Relaxed structures: Zn3AsCl3

In Zn3AsCl3, a fraction x of the Cl atoms was replaced by Br. Every composition used one cell of 7 atoms with 3 of these sites, and the atoms and the lattice relaxed.

Zn3AsCl3 (Pm), relaxed in WC (GPAW):
{"group": "Pm", "cell": {"a": 6.527, "b": 4.014, "c": 6.715, "beta": 92.42}, "sites": [["As", "1a", 0.3497, 0, 0.9516], ["Cl", "1a", 0.8667, 0, 0.3141], ["Cl", "1b", 0.4343, 0.5, 0.4573], ["Cl", "1b", 0.8409, 0.5, 0.853], ["Zn", "1a", 0.5178, 0, 0.2673], ["Zn", "1a", 0.9962, 0, 0.0042], ["Zn", "1b", 0.4642, 0.5, 0.8155]]}

Zn3AsBrCl2 (Pm), relaxed in PBEsol (our DFT code):
{"group": "Pm", "cell": {"a": 6.554, "b": 4.021, "c": 6.704, "beta": 94.17}, "sites": [["As", "1a", 0.349, 0, 0.946], ["Br", "1a", 0.8835, 0, 0.3348], ["Cl", "1b", 0.4247, 0.5, 0.4526], ["Cl", "1b", 0.8373, 0.5, 0.8503], ["Zn", "1a", 0.5164, 0, 0.2676], ["Zn", "1a", 0.9985, 0, 0.0001], ["Zn", "1b", 0.4605, 0.5, 0.8118]]}

Zn3AsBrCl2 (Pm), relaxed in WC (GPAW):
{"group": "Pm", "cell": {"a": 6.565, "b": 4.02, "c": 6.719, "beta": 94.06}, "sites": [["As", "1a", 0.3489, 0, 0.9463], ["Br", "1a", 0.8828, 0, 0.3337], ["Cl", "1b", 0.4261, 0.5, 0.4533], ["Cl", "1b", 0.837, 0.5, 0.8508], ["Zn", "1a", 0.5159, 0, 0.2672], ["Zn", "1a", 0.9984, 0, 0.9996], ["Zn", "1b", 0.4608, 0.5, 0.8121]]}

Zn3AsBr2Cl (Pm), relaxed in PBEsol (our DFT code):
{"group": "Pm", "cell": {"a": 6.614, "b": 4.075, "c": 6.945, "beta": 90.68}, "sites": [["As", "1a", 0.3606, 0, 0.0376], ["Br", "1b", 0.4044, 0.5, 0.5336], ["Br", "1b", 0.8606, 0.5, 0.1701], ["Cl", "1a", 0.8553, 0, 0.6979], ["Zn", "1a", 0.007, 0, 0.9942], ["Zn", "1a", 0.5112, 0, 0.733], ["Zn", "1b", 0.4707, 0.5, 0.1705]]}

Zn3AsBr3 (Pm), relaxed in PBEsol (our DFT code):
{"group": "Pm", "cell": {"a": 6.657, "b": 4.078, "c": 6.95, "beta": 90.78}, "sites": [["As", "1a", 0.3606, 0, 0.9583], ["Br", "1a", 0.869, 0, 0.3193], ["Br", "1b", 0.3968, 0.5, 0.4633], ["Br", "1b", 0.8567, 0.5, 0.8273], ["Zn", "1a", 0.0097, 0, 0.0005], ["Zn", "1a", 0.5084, 0, 0.2675], ["Zn", "1b", 0.4686, 0.5, 0.827]]}

Zn3AsBr3 (Pm), relaxed in WC (GPAW):
{"group": "Pm", "cell": {"a": 6.672, "b": 4.08, "c": 6.968, "beta": 90.8}, "sites": [["As", "1a", 0.3601, 0, 0.9583], ["Br", "1a", 0.8687, 0, 0.3184], ["Br", "1b", 0.3987, 0.5, 0.4635], ["Br", "1b", 0.8559, 0.5, 0.8284], ["Zn", "1a", 0.0097, 0, 0.0005], ["Zn", "1a", 0.5085, 0, 0.2667], ["Zn", "1b", 0.4682, 0.5, 0.8273]]}
